Relaxed structures: P42/nmc Nb4O5(100) on Pbam Ti9Se2(010)

3 cells of Nb4O5(100) on 4 of Ti9Se2(010), with [010] along [100]; the film is strained by +2.3% and −3.6% in the plane and +0.8% along its normal. The learned potential PET-MAD placed the film on the substrate, for up to three pairs of terminations. DFT then relaxed up to 6 Å on each side of the interface, with the rest of the substrate held and the rest of the film rigid, and the same atoms of each slab alone.

The interface (48 Nb, 60 O, 16 Se and 72 Ti atoms), relaxed in r2SCAN+rVV10:
196
Lattice="0 6.7962 0 -13.8753 0 0 0 0 43.2" pbc="T T F"
Se -12.144 6.756 7.599
Se -8.675 6.756 7.599
Se -5.207 6.756 7.599
Se -1.738 6.756 7.599
Ti -10.412 1.939 7.794
Ti -6.943 1.939 7.794
Ti -3.474 1.939 7.794
Ti -0.005 1.939 7.794
Ti -12.14 4.101 8.477
Ti -8.672 4.101 8.477
Ti -5.203 4.101 8.477
Ti -1.734 4.101 8.477
Ti -10.407 6.102 9.412
Ti -6.938 6.102 9.412
Ti -3.469 6.102 9.412
Ti 0 6.102 9.412
Ti -12.141 1.541 9.821
Ti -8.672 1.541 9.821
Ti -5.203 1.541 9.821
Ti -1.734 1.541 9.821
Ti -13.874 3.45 10.482
Ti -10.405 3.45 10.482
Ti -6.936 3.45 10.482
Ti -3.467 3.45 10.482
Ti -12.141 5.303 11.448
Ti -8.672 5.303 11.448
Ti -5.204 5.303 11.448
Ti -1.735 5.303 11.448
Ti -10.406 0.72 11.816
Ti -6.938 0.72 11.816
Ti -3.469 0.72 11.816
Ti 0 0.72 11.816
Ti -12.141 2.741 12.714
Ti -8.672 2.741 12.714
Ti -5.203 2.741 12.714
Ti -1.734 2.741 12.714
Se -12.141 0.122 13.596
Se -8.672 0.122 13.596
Se -5.203 0.122 13.596
Se -1.734 0.122 13.596
Ti -10.406 4.892 13.789
Ti -6.938 4.892 13.789
Ti -3.469 4.892 13.789
Ti 0 4.892 13.789
Ti -10.406 1.494 15.04
Ti -6.938 1.494 15.04
Ti -3.469 1.494 15.04
Ti 0 1.494 15.04
Se -12.141 3.52 15.233
Se -8.672 3.52 15.233
Se -5.203 3.52 15.233
Se -1.734 3.52 15.233
Ti -12.141 6.139 16.114
Ti -8.672 6.139 16.114
Ti -5.203 6.139 16.114
Ti -1.734 6.139 16.114
Ti -3.461 4.09 17.029
Ti -13.847 4.152 17.027
Ti -10.421 4.117 17.094
Ti -6.956 4.184 17.051
Ti -8.713 1.846 17.247
Ti -1.641 1.938 17.326
Ti -12.297 1.823 17.484
Ti -5.218 1.967 17.542
Ti -3.401 0.072 18.048
Ti -6.95 0.047 18.242
Ti -10.405 0.22 18.407
Ti -0.236 0.16 18.726
Ti -1.756 4.871 18.851
Ti -5.112 5.029 18.992
Ti -12.184 5.114 19.022
Ti -8.717 5.097 19.09
Ti -7.252 2.615 19.23
Ti -0.114 2.74 19.494
Ti -10.447 2.794 19.495
Ti -2.849 2.36 19.734
Se -5.091 2.951 20.262
Ti -5.212 0.435 20.506
Ti -11.986 0.732 20.685
Ti -8.907 0.705 20.736
Ti -2.368 6.747 20.657
Se -12.316 3.437 21.144
Se -8.515 3.406 21.154
Se -1.921 4.101 21.361
Ti -10.415 5.242 21.503
Ti -7.231 5.549 21.734
Ti -13.669 5.66 21.927
O -10.538 0.317 22.064
Nb -0.501 1.75 22.246
Ti -4.394 4.981 22.238
O -1.409 6.732 22.407
O -5.819 6.767 22.424
Nb -5.184 2.046 22.721
O -5.998 4.044 22.689
Nb -10.019 2.233 22.802
O -10.535 4.284 23.114
O -0.331 3.213 23.628
O -8.041 5.403 23.713
O -12.988 5.502 23.743
Nb -12.013 0.615 23.886
Nb -7.37 0.592 23.877
Nb -2.719 0.641 23.885
Nb -2.538 3.364 23.894
O -3.573 5.383 23.893
Nb -7.407 3.429 23.985
Nb -12.132 3.515 24.045
Nb -0.446 1.965 25.309
O -10.668 0 25.379
O -6.009 0.026 25.37
O -1.403 0.029 25.358
Nb -9.696 1.947 25.371
Nb -5.071 1.99 25.357
O -6.029 3.912 25.421
O -10.694 3.878 25.498
O -1.421 3.961 25.521
O -12.965 0.512 25.81
O -8.331 0.464 25.797
O -3.69 0.545 25.812
O -3.691 3.446 25.769
O -13.008 3.469 25.933
O -8.354 3.456 25.875
Nb -9.296 5.367 25.938
Nb -4.638 5.385 25.911
Nb -0.037 5.401 25.967
O -1.345 1.946 27.233
O -10.701 1.966 27.31
O -6.068 1.972 27.275
Nb -11.597 4.009 27.338
Nb -6.971 4.009 27.311
Nb -2.368 4.027 27.309
Nb -11.604 6.76 27.295
Nb -6.975 6.754 27.278
Nb -2.355 6.774 27.286
O -12.988 0.541 28.715
O -8.363 0.541 28.715
O -3.738 0.541 28.715
O -12.989 3.439 28.713
O -8.364 3.439 28.713
O -3.739 3.439 28.713
Nb -9.286 5.388 28.669
Nb -4.661 5.388 28.669
Nb -0.036 5.388 28.669
O -10.669 0.037 29.216
O -6.044 0.037 29.216
O -1.419 0.037 29.216
O -10.668 3.938 29.218
O -6.043 3.938 29.218
O -1.418 3.938 29.218
Nb -9.739 1.99 29.263
Nb -5.114 1.99 29.263
Nb -0.489 1.99 29.263
Nb -12.057 0.596 30.634
Nb -7.432 0.596 30.634
Nb -2.807 0.596 30.634
Nb -12.057 3.383 30.633
Nb -7.432 3.383 30.633
Nb -2.807 3.383 30.633
O -12.955 5.387 30.636
O -8.329 5.387 30.636
O -3.704 5.387 30.636
O -10.654 0.047 32.026
O -6.029 0.047 32.026
O -1.404 0.047 32.026
Nb -9.775 1.989 32.031
Nb -5.15 1.989 32.031
Nb -0.525 1.989 32.031
O -10.655 3.929 32.025
O -6.029 3.929 32.025
O -1.404 3.929 32.025
O -12.978 0.529 32.57
O -8.353 0.529 32.57
O -3.728 0.529 32.57
O -12.98 3.453 32.571
O -8.355 3.453 32.571
O -3.73 3.453 32.571
Nb -9.313 5.388 32.609
Nb -4.688 5.388 32.609
Nb -0.063 5.388 32.609
Nb -11.64 0.068 33.999
Nb -7.015 0.068 33.999
Nb -2.39 0.068 33.999
O -10.868 1.989 33.959
O -6.242 1.989 33.959
O -1.617 1.989 33.959
Nb -11.644 3.905 34
Nb -7.019 3.905 34
Nb -2.394 3.905 34
Nb -13.693 5.39 35.295
Nb -9.068 5.39 35.295
Nb -4.443 5.39 35.295
O -12.765 0.216 35.612
O -8.14 0.216 35.612
O -3.515 0.216 35.612
O -12.764 3.763 35.609
O -8.139 3.763 35.609
O -3.514 3.763 35.609

The strained slab of P42/nmc Nb4O5(100) alone (48 Nb and 60 O atoms), relaxed in r2SCAN+rVV10:
108
Lattice="0 6.7962 0 -13.8753 0 0 0 0 26.88" pbc="T T F"
O -10.836 0.276 6.88
O -6.211 0.276 6.88
O -1.586 0.276 6.88
O -10.835 3.705 6.881
O -6.21 3.705 6.881
O -1.585 3.705 6.881
Nb -9.995 1.99 7.09
Nb -5.37 1.99 7.09
Nb -0.745 1.99 7.09
Nb -11.992 0.497 8.42
Nb -7.367 0.497 8.42
Nb -2.742 0.497 8.42
Nb -11.992 3.484 8.42
Nb -7.367 3.484 8.42
Nb -2.742 3.484 8.42
O -12.772 5.389 8.49
O -8.147 5.389 8.49
O -3.522 5.389 8.49
Nb -9.705 1.99 9.747
Nb -5.08 1.99 9.747
Nb -0.454 1.99 9.747
O -10.67 0.057 9.864
O -6.045 0.057 9.864
O -1.419 0.057 9.864
O -10.67 3.923 9.864
O -6.045 3.923 9.864
O -1.419 3.923 9.864
O -13.001 0.52 10.38
O -8.376 0.52 10.38
O -3.751 0.52 10.38
O -13 3.461 10.379
O -8.375 3.461 10.379
O -3.75 3.461 10.379
Nb -9.278 5.388 10.397
Nb -4.653 5.388 10.397
Nb -0.028 5.388 10.397
O -10.709 1.99 11.768
O -6.084 1.99 11.768
O -1.458 1.99 11.768
Nb -11.612 3.991 11.78
Nb -6.987 3.991 11.78
Nb -2.361 3.991 11.78
Nb -11.612 6.785 11.78
Nb -6.987 6.785 11.78
Nb -2.362 6.785 11.78
O -13.001 0.542 13.198
O -8.376 0.542 13.198
O -3.751 0.542 13.198
O -13.002 3.44 13.196
O -8.377 3.44 13.196
O -3.752 3.44 13.196
Nb -9.299 5.389 13.152
Nb -4.674 5.389 13.152
Nb -0.049 5.389 13.152
O -10.682 0.038 13.699
O -6.057 0.038 13.699
O -1.432 0.038 13.699
Nb -9.752 1.991 13.745
Nb -5.127 1.991 13.745
Nb -0.501 1.991 13.745
O -10.681 3.938 13.7
O -6.056 3.938 13.7
O -1.431 3.938 13.7
Nb -12.07 0.597 15.116
Nb -7.445 0.597 15.116
Nb -2.82 0.597 15.116
Nb -12.07 3.384 15.115
Nb -7.445 3.384 15.115
Nb -2.82 3.384 15.115
O -12.967 5.388 15.118
O -8.342 5.388 15.118
O -3.717 5.388 15.118
O -10.667 0.048 16.508
O -6.042 0.048 16.508
O -1.417 0.048 16.508
Nb -9.788 1.989 16.513
Nb -5.163 1.989 16.513
Nb -0.538 1.989 16.513
O -10.667 3.93 16.507
O -6.042 3.93 16.507
O -1.417 3.93 16.507
O -12.991 0.53 17.052
O -8.366 0.53 17.052
O -3.741 0.53 17.052
O -12.993 3.454 17.053
O -8.368 3.454 17.053
O -3.743 3.454 17.053
Nb -9.326 5.388 17.091
Nb -4.701 5.388 17.091
Nb -0.076 5.388 17.091
O -10.88 1.99 18.441
O -6.255 1.99 18.441
O -1.63 1.99 18.441
Nb -11.653 0.069 18.482
Nb -7.028 0.069 18.482
Nb -2.403 0.069 18.482
Nb -11.657 3.906 18.482
Nb -7.032 3.906 18.482
Nb -2.407 3.906 18.482
Nb -13.706 5.391 19.777
Nb -9.081 5.391 19.777
Nb -4.456 5.391 19.777
O -12.778 0.216 20.095
O -8.153 0.216 20.095
O -3.528 0.216 20.095
O -12.777 3.764 20.091
O -8.152 3.764 20.091
O -3.527 3.764 20.091

The interface (48 Nb, 60 O, 16 Se and 72 Ti atoms), relaxed in r2SCAN+rVV10:
196
Lattice="0 6.7962 0 -13.8753 0 0 0 0 40.96" pbc="T T F"
Se -12.144 6.756 6.797
Se -8.675 6.756 6.797
Se -5.207 6.756 6.797
Se -1.738 6.756 6.797
Ti -10.412 1.939 6.992
Ti -6.943 1.939 6.992
Ti -3.474 1.939 6.992
Ti -0.005 1.939 6.992
Ti -12.14 4.101 7.675
Ti -8.672 4.101 7.675
Ti -5.203 4.101 7.675
Ti -1.734 4.101 7.675
Ti -10.407 6.102 8.61
Ti -6.938 6.102 8.61
Ti -3.469 6.102 8.61
Ti 0 6.102 8.61
Ti -12.141 1.541 9.02
Ti -8.672 1.541 9.02
Ti -5.203 1.541 9.02
Ti -1.734 1.541 9.02
Ti -13.874 3.45 9.68
Ti -10.405 3.45 9.68
Ti -6.936 3.45 9.68
Ti -3.467 3.45 9.68
Ti -12.141 5.303 10.647
Ti -8.672 5.303 10.647
Ti -5.204 5.303 10.647
Ti -1.735 5.303 10.647
Ti -10.406 0.72 11.015
Ti -6.938 0.72 11.015
Ti -3.469 0.72 11.015
Ti 0 0.72 11.015
Ti -12.141 2.741 11.913
Ti -8.672 2.741 11.913
Ti -5.203 2.741 11.913
Ti -1.734 2.741 11.913
Se -12.141 0.122 12.794
Se -8.672 0.122 12.794
Se -5.203 0.122 12.794
Se -1.734 0.122 12.794
Ti -10.406 4.892 12.987
Ti -6.938 4.892 12.987
Ti -3.469 4.892 12.987
Ti 0 4.892 12.987
Ti -10.406 1.494 14.239
Ti -6.938 1.494 14.239
Ti -3.469 1.494 14.239
Ti 0 1.494 14.239
Se -12.141 3.52 14.431
Se -8.672 3.52 14.431
Se -5.203 3.52 14.431
Se -1.734 3.52 14.431
Ti -12.141 6.139 15.313
Ti -8.672 6.139 15.313
Ti -5.203 6.139 15.313
Ti -1.734 6.139 15.313
Ti -10.423 4.132 16.242
Ti -3.467 4.162 16.23
Ti -0.001 4.184 16.179
Ti -6.95 4.1 16.252
Ti -12.056 1.848 16.52
Ti -1.816 1.835 16.509
Ti -8.686 1.896 16.574
Ti -5.249 1.864 16.623
Ti -13.843 0.256 17.539
Ti -10.38 0.166 17.785
Ti -7.027 0.196 17.816
Ti -3.483 0.177 17.762
Ti -8.705 5.026 18.081
Ti -12.214 5.104 18.115
Ti -5.247 5.088 18.061
Ti -1.661 5.151 18.078
Ti -0.007 2.712 18.3
Ti -3.5 2.752 18.549
Ti -10.384 2.739 18.644
Ti -7.042 2.752 18.736
Ti -12.172 0.834 19.895
Ti -1.596 0.861 19.853
Se -1.591 3.533 20.046
Ti -5.163 0.893 20.06
Se -12.376 3.419 20.126
Se -5.144 3.547 20.285
Ti -10.599 5.366 20.345
Ti -8.824 0.84 20.369
Ti -7.051 5.364 20.361
Ti -3.421 5.479 20.441
Se -8.835 3.459 20.574
Ti -13.427 5.676 21.268
O -11.728 5.042 22.242
Nb -11.077 2.902 22.309
Nb -6.638 2.911 22.318
O -2.965 4.945 22.282
Nb -2.047 0.148 22.354
Nb -10.99 0.21 22.378
Nb -6.48 0.156 22.407
Nb -2.05 2.844 22.412
O -7.089 4.964 22.385
O -0.352 6.192 23.234
Nb -13.397 1.424 23.464
O -0.485 3.365 23.626
Nb -8.759 1.528 23.671
Nb -4.21 1.513 23.668
O -5.119 3.413 23.662
O -9.688 3.46 23.7
O -9.688 6.359 23.799
O -5.087 6.357 23.783
O -12.05 2.946 24.19
O -2.797 0.019 24.32
O -7.43 0.072 24.328
O -2.843 2.947 24.331
O -7.419 2.984 24.276
Nb -12.968 4.846 24.277
Nb -8.329 4.921 24.311
Nb -3.764 4.885 24.313
O -12.093 6.791 24.271
O -0.4 1.416 25.48
O -9.688 1.498 25.614
O -5.065 1.5 25.626
Nb -10.629 3.491 25.632
Nb -5.995 3.496 25.648
Nb -1.358 3.472 25.616
Nb -1.381 6.276 25.631
Nb -10.642 6.263 25.653
Nb -5.997 6.264 25.673
Nb -12.947 4.868 27.007
Nb -8.32 4.872 27.024
Nb -3.692 4.862 27.033
O -12.009 0.012 27.076
O -7.378 0.015 27.089
O -11.998 2.929 27.062
O -7.372 2.935 27.072
O -2.739 2.933 27.064
O -2.734 6.79 27.068
Nb -13.368 1.475 27.609
Nb -8.743 1.475 27.609
Nb -4.118 1.475 27.609
O -9.673 3.422 27.564
O -5.048 3.422 27.564
O -0.423 3.422 27.564
O -9.674 6.318 27.563
O -5.049 6.318 27.563
O -0.424 6.318 27.563
Nb -11.067 0.087 28.988
Nb -6.442 0.087 28.988
Nb -1.817 0.087 28.988
Nb -11.068 2.861 28.987
Nb -6.443 2.861 28.987
Nb -1.817 2.861 28.987
O -11.975 4.872 28.988
O -7.349 4.872 28.988
O -2.724 4.872 28.988
Nb -13.353 1.474 30.301
Nb -8.728 1.474 30.301
Nb -4.103 1.474 30.301
O -9.692 3.405 30.427
O -5.067 3.405 30.427
O -0.442 3.405 30.427
O -9.691 6.336 30.426
O -5.066 6.336 30.426
O -0.441 6.336 30.426
O -12.009 0.007 30.898
O -7.384 0.007 30.898
O -2.759 0.007 30.898
O -12.009 2.943 30.897
O -7.384 2.943 30.897
O -2.759 2.943 30.897
Nb -12.96 4.872 30.974
Nb -8.334 4.872 30.974
Nb -3.709 4.872 30.974
O -9.741 1.471 32.267
O -5.116 1.471 32.267
O -0.491 1.471 32.267
Nb -10.649 3.496 32.37
Nb -6.024 3.496 32.37
Nb -1.399 3.496 32.37
Nb -10.651 6.246 32.37
Nb -6.026 6.246 32.37
Nb -1.401 6.246 32.37
Nb -12.994 4.871 33.623
Nb -8.368 4.871 33.623
Nb -3.743 4.871 33.623
O -11.995 0.1 33.694
O -7.37 0.1 33.694
O -2.744 0.1 33.694
O -11.994 2.843 33.688
O -7.369 2.843 33.688
O -2.744 2.843 33.688
Nb -13.397 1.474 33.913
Nb -8.771 1.474 33.913
Nb -4.146 1.474 33.913
O -9.619 3.304 34.227
O -4.994 3.304 34.227
O -0.368 3.304 34.227
O -9.619 6.442 34.223
O -4.994 6.442 34.223
O -0.368 6.442 34.223

The strained slab of P42/nmc Nb4O5(100) alone (48 Nb and 60 O atoms), relaxed in r2SCAN+rVV10:
108
Lattice="0 6.7962 0 -13.8753 0 0 0 0 25.92" pbc="T T F"
O -11.36 4.753 6.488
O -6.735 4.753 6.488
O -2.11 4.753 6.488
Nb -11.431 3.133 7.585
Nb -6.806 3.133 7.585
Nb -2.181 3.133 7.585
Nb -11.436 6.298 7.65
Nb -6.811 6.298 7.65
Nb -2.186 6.298 7.65
Nb -13.575 1.456 8.725
Nb -8.95 1.456 8.725
Nb -4.325 1.456 8.725
O -9.867 6.311 8.807
O -5.242 6.311 8.807
O -0.616 6.311 8.807
O -9.937 3.338 8.918
O -5.311 3.338 8.918
O -0.686 3.338 8.918
O -12.265 6.763 9.448
O -7.64 6.763 9.448
O -3.015 6.763 9.448
O -12.245 2.851 9.462
O -7.62 2.851 9.462
O -2.994 2.851 9.462
Nb -13.143 4.796 9.475
Nb -8.518 4.796 9.475
Nb -3.893 4.796 9.475
O -9.853 1.411 10.724
O -5.228 1.411 10.724
O -0.603 1.411 10.724
Nb -10.806 3.424 10.841
Nb -6.181 3.424 10.841
Nb -1.556 3.424 10.841
Nb -10.818 6.207 10.81
Nb -6.193 6.207 10.81
Nb -1.568 6.207 10.81
O -12.194 2.88 12.232
O -7.569 2.88 12.232
O -2.944 2.88 12.232
Nb -13.114 4.818 12.187
Nb -8.489 4.818 12.187
Nb -3.864 4.818 12.187
O -12.187 6.747 12.229
O -7.562 6.747 12.229
O -2.937 6.747 12.229
O -9.86 3.364 12.727
O -5.234 3.364 12.727
O -0.609 3.364 12.727
O -9.861 6.26 12.726
O -5.235 6.26 12.726
O -0.61 6.26 12.726
Nb -13.555 1.416 12.773
Nb -8.93 1.416 12.773
Nb -4.305 1.416 12.773
Nb -11.253 0.028 14.151
Nb -6.628 0.028 14.151
Nb -2.003 0.028 14.151
Nb -11.254 2.803 14.15
Nb -6.629 2.803 14.15
Nb -2.004 2.803 14.15
O -12.161 4.813 14.152
O -7.536 4.813 14.152
O -2.911 4.813 14.152
Nb -13.54 1.415 15.465
Nb -8.915 1.415 15.465
Nb -4.29 1.415 15.465
O -9.879 3.347 15.59
O -5.254 3.347 15.59
O -0.628 3.347 15.59
O -9.878 6.277 15.59
O -5.253 6.277 15.59
O -0.627 6.277 15.59
O -12.196 2.885 16.061
O -7.571 2.885 16.061
O -2.945 2.885 16.061
Nb -13.146 4.813 16.137
Nb -8.521 4.813 16.137
Nb -3.896 4.813 16.137
O -12.195 6.745 16.061
O -7.57 6.745 16.061
O -2.945 6.745 16.061
O -9.927 1.413 17.431
O -5.302 1.413 17.431
O -0.677 1.413 17.431
Nb -10.835 3.437 17.534
Nb -6.21 3.437 17.534
Nb -1.585 3.437 17.534
Nb -10.837 6.187 17.534
Nb -6.212 6.187 17.534
Nb -1.587 6.187 17.534
Nb -13.18 4.812 18.787
Nb -8.555 4.812 18.787
Nb -3.93 4.812 18.787
O -12.181 0.041 18.858
O -7.556 0.041 18.858
O -2.931 0.041 18.858
O -12.181 2.784 18.852
O -7.556 2.784 18.852
O -2.931 2.784 18.852
Nb -13.583 1.415 19.077
Nb -8.958 1.415 19.077
Nb -4.333 1.415 19.077
O -9.805 3.246 19.391
O -5.18 3.246 19.391
O -0.555 3.246 19.391
O -9.805 6.383 19.387
O -5.18 6.383 19.387
O -0.555 6.383 19.387

The interface (48 Nb, 60 O, 16 Se and 72 Ti atoms), relaxed in r2SCAN+rVV10:
196
Lattice="0 6.7962 0 -13.8753 0 0 0 0 40.96" pbc="T T F"
Se -12.144 6.756 6.519
Se -8.675 6.756 6.519
Se -5.207 6.756 6.519
Se -1.738 6.756 6.519
Ti -10.412 1.939 6.714
Ti -6.943 1.939 6.714
Ti -3.474 1.939 6.714
Ti -0.005 1.939 6.714
Ti -12.14 4.101 7.397
Ti -8.672 4.101 7.397
Ti -5.203 4.101 7.397
Ti -1.734 4.101 7.397
Ti -10.407 6.102 8.332
Ti -6.938 6.102 8.332
Ti -3.469 6.102 8.332
Ti 0 6.102 8.332
Ti -12.141 1.541 8.741
Ti -8.672 1.541 8.741
Ti -5.203 1.541 8.741
Ti -1.734 1.541 8.741
Ti -13.874 3.45 9.402
Ti -10.405 3.45 9.402
Ti -6.936 3.45 9.402
Ti -3.467 3.45 9.402
Ti -12.141 5.303 10.368
Ti -8.672 5.303 10.368
Ti -5.204 5.303 10.368
Ti -1.735 5.303 10.368
Ti -10.406 0.72 10.736
Ti -6.938 0.72 10.736
Ti -3.469 0.72 10.736
Ti 0 0.72 10.736
Ti -12.141 2.741 11.634
Ti -8.672 2.741 11.634
Ti -5.203 2.741 11.634
Ti -1.734 2.741 11.634
Se -12.141 0.122 12.516
Se -8.672 0.122 12.516
Se -5.203 0.122 12.516
Se -1.734 0.122 12.516
Ti -10.406 4.892 12.709
Ti -6.938 4.892 12.709
Ti -3.469 4.892 12.709
Ti 0 4.892 12.709
Ti -10.406 1.494 13.96
Ti -6.938 1.494 13.96
Ti -3.469 1.494 13.96
Ti 0 1.494 13.96
Se -12.141 3.52 14.153
Se -8.672 3.52 14.153
Se -5.203 3.52 14.153
Se -1.734 3.52 14.153
Ti -12.141 6.139 15.034
Ti -8.672 6.139 15.034
Ti -5.203 6.139 15.034
Ti -1.734 6.139 15.034
Ti -3.46 4.113 15.949
Ti -0.008 4.119 15.949
Ti -10.404 4.169 15.909
Ti -6.942 4.157 15.915
Ti -8.671 1.823 16.268
Ti -5.17 1.832 16.316
Ti -12.176 1.859 16.272
Ti -1.735 1.863 16.308
Ti -10.452 0.238 17.492
Ti -6.914 0.182 17.528
Ti -0.026 0.205 17.546
Ti -3.431 0.163 17.598
Ti -12.159 5.116 17.705
Ti -5.175 5.058 17.741
Ti -1.729 5.034 17.809
Ti -8.68 5.171 17.752
Ti -6.969 2.727 18.186
Ti -10.438 2.787 18.154
Ti -3.428 2.708 18.342
Ti -13.855 2.754 18.367
Ti -8.793 0.937 19.729
Se -5.324 3.489 19.835
Se -8.698 3.588 19.761
Se -12.006 3.664 19.875
Ti -5.239 0.885 19.974
Ti -12.064 1.047 20.042
Se -1.758 3.53 20.049
Ti -13.817 5.434 19.965
Ti -1.54 0.946 20.165
Ti -3.563 5.384 20.163
Ti -6.934 5.493 20.235
Ti -10.384 5.592 20.163
O -5.204 6.001 21.165
O -9.687 1.487 21.714
O -0.63 1.333 21.905
Nb -13.549 3.326 21.891
O -0.62 5.296 21.916
O -5.232 1.499 21.961
Nb -4.108 3.245 22.014
O -9.837 5.249 22.012
O -12.145 1.668 22.137
O -7.372 4.926 22.241
Nb -8.821 3.359 22.272
O -3.121 5.003 22.327
Nb -8.45 0.014 22.507
Nb -3.808 0.105 22.544
Nb -13.067 6.626 22.493
O -2.844 1.958 22.564
O -7.5 2.05 22.592
O -12.244 4.599 22.684
O -5.143 3.546 23.641
Nb -10.86 1.313 23.721
O -9.958 3.323 23.826
O -0.588 3.335 23.782
Nb -6.222 5.449 23.849
Nb -1.581 5.367 23.779
Nb -6.15 1.341 23.867
Nb -1.471 1.306 23.872
Nb -10.815 5.393 23.852
Nb -8.491 0.013 25.218
O -12.154 1.892 25.229
O -2.921 4.836 25.247
Nb -13.095 6.744 25.214
Nb -3.84 6.777 25.216
O -7.534 1.928 25.293
O -2.887 1.915 25.277
O -12.158 4.836 25.307
O -7.532 4.863 25.273
O -9.85 1.458 25.731
O -9.835 5.318 25.743
O -0.597 5.28 25.721
O -0.567 1.405 25.778
O -5.201 1.457 25.752
Nb -13.518 3.361 25.815
Nb -4.262 3.386 25.842
O -5.213 5.319 25.76
Nb -8.898 3.374 25.861
Nb -11.22 1.99 27.178
Nb -6.595 1.99 27.178
Nb -1.97 1.99 27.178
Nb -11.221 4.764 27.177
Nb -6.596 4.764 27.177
Nb -1.97 4.764 27.177
O -12.127 6.775 27.179
O -7.502 6.775 27.179
O -2.877 6.775 27.179
O -9.825 1.426 28.602
O -5.2 1.426 28.602
O -0.575 1.426 28.602
Nb -13.526 3.376 28.554
Nb -8.901 3.376 28.554
Nb -4.276 3.376 28.554
O -9.825 5.322 28.601
O -5.2 5.322 28.601
O -0.575 5.322 28.601
O -12.148 1.925 29.094
O -7.523 1.925 29.094
O -2.898 1.925 29.094
O -12.149 4.83 29.094
O -7.524 4.83 29.094
O -2.899 4.83 29.094
Nb -13.08 6.775 29.143
Nb -8.455 6.775 29.143
Nb -3.83 6.775 29.143
Nb -10.758 1.37 30.498
Nb -6.133 1.37 30.498
Nb -1.508 1.37 30.498
Nb -10.758 5.379 30.498
Nb -6.133 5.379 30.498
Nb -1.508 5.379 30.498
O -9.753 3.376 30.606
O -5.128 3.376 30.606
O -0.503 3.376 30.606
Nb -13.089 6.776 31.815
Nb -8.464 6.776 31.815
Nb -3.839 6.776 31.815
O -12.215 1.935 31.881
O -7.59 1.935 31.881
O -2.965 1.935 31.881
O -12.218 4.818 31.878
O -7.593 4.818 31.878
O -2.968 4.818 31.878
O -9.865 1.422 32.463
O -5.24 1.422 32.463
O -0.615 1.422 32.463
O -9.866 5.333 32.465
O -5.241 5.333 32.465
O -0.616 5.333 32.465
Nb -13.6 3.377 32.613
Nb -8.975 3.377 32.613
Nb -4.35 3.377 32.613
Nb -11.351 1.827 33.732
Nb -6.726 1.827 33.732
Nb -2.101 1.827 33.732
Nb -11.349 4.918 33.729
Nb -6.724 4.918 33.729
Nb -2.099 4.918 33.729
O -11.475 6.773 34.489
O -6.85 6.773 34.489
O -2.225 6.773 34.489

The strained slab of P42/nmc Nb4O5(100) alone (48 Nb and 60 O atoms), relaxed in r2SCAN+rVV10:
108
Lattice="0 6.7962 0 -13.8753 0 0 0 0 25.6" pbc="T T F"
O -9.855 1.511 6.461
O -5.23 1.511 6.461
O -0.605 1.511 6.461
O -9.855 5.101 6.461
O -5.23 5.101 6.461
O -0.605 5.101 6.461
Nb -13.649 3.306 6.804
Nb -9.024 3.306 6.804
Nb -4.399 3.306 6.804
O -12.246 1.936 7.111
O -7.62 1.936 7.111
O -2.995 1.936 7.111
O -12.245 4.674 7.111
O -7.62 4.674 7.111
O -2.995 4.674 7.111
Nb -13.197 6.704 7.093
Nb -8.572 6.704 7.093
Nb -3.947 6.704 7.093
Nb -10.859 1.264 8.376
Nb -6.233 1.264 8.376
Nb -1.608 1.264 8.376
Nb -10.858 5.347 8.376
Nb -6.233 5.347 8.376
Nb -1.608 5.347 8.376
O -9.873 3.305 8.466
O -5.248 3.305 8.466
O -0.623 3.305 8.466
Nb -13.152 6.703 9.768
Nb -8.527 6.703 9.768
Nb -3.902 6.703 9.768
O -12.198 1.83 9.857
O -7.573 1.83 9.857
O -2.948 1.83 9.857
O -12.198 4.781 9.856
O -7.573 4.781 9.856
O -2.948 4.781 9.856
O -9.881 1.367 10.317
O -5.256 1.367 10.317
O -0.631 1.367 10.317
O -9.882 5.243 10.317
O -5.256 5.243 10.317
O -0.631 5.243 10.317
Nb -13.536 3.305 10.458
Nb -8.911 3.305 10.458
Nb -4.286 3.305 10.458
Nb -11.251 1.918 11.764
Nb -6.625 1.918 11.764
Nb -2 1.918 11.764
Nb -11.251 4.693 11.763
Nb -6.626 4.693 11.763
Nb -2.001 4.693 11.763
O -12.158 6.703 11.765
O -7.533 6.703 11.765
O -2.908 6.703 11.765
Nb -13.557 3.304 13.141
Nb -8.932 3.304 13.141
Nb -4.306 3.304 13.141
O -9.856 1.355 13.188
O -5.231 1.355 13.188
O -0.605 1.355 13.188
O -9.856 5.251 13.187
O -5.231 5.251 13.187
O -0.606 5.251 13.187
O -12.179 1.854 13.68
O -7.554 1.854 13.68
O -2.929 1.854 13.68
O -12.18 4.759 13.68
O -7.555 4.759 13.68
O -2.929 4.759 13.68
Nb -13.111 6.703 13.729
Nb -8.486 6.703 13.729
Nb -3.861 6.703 13.729
Nb -10.789 1.299 15.084
Nb -6.164 1.299 15.084
Nb -1.539 1.299 15.084
Nb -10.789 5.308 15.084
Nb -6.164 5.308 15.084
Nb -1.539 5.308 15.084
O -9.784 3.304 15.192
O -5.159 3.304 15.192
O -0.533 3.304 15.192
Nb -13.12 6.705 16.401
Nb -8.495 6.705 16.401
Nb -3.87 6.705 16.401
O -12.246 1.864 16.467
O -7.621 1.864 16.467
O -2.995 1.864 16.467
O -12.249 4.747 16.465
O -7.623 4.747 16.465
O -2.998 4.747 16.465
O -9.896 1.351 17.049
O -5.27 1.351 17.049
O -0.645 1.351 17.049
O -9.897 5.262 17.051
O -5.272 5.262 17.051
O -0.647 5.262 17.051
Nb -13.631 3.306 17.199
Nb -9.005 3.306 17.199
Nb -4.38 3.306 17.199
Nb -11.382 1.756 18.318
Nb -6.757 1.756 18.318
Nb -2.132 1.756 18.318
Nb -11.38 4.847 18.315
Nb -6.755 4.847 18.315
Nb -2.13 4.847 18.315
O -11.506 6.702 19.075
O -6.881 6.702 19.075
O -2.256 6.702 19.075
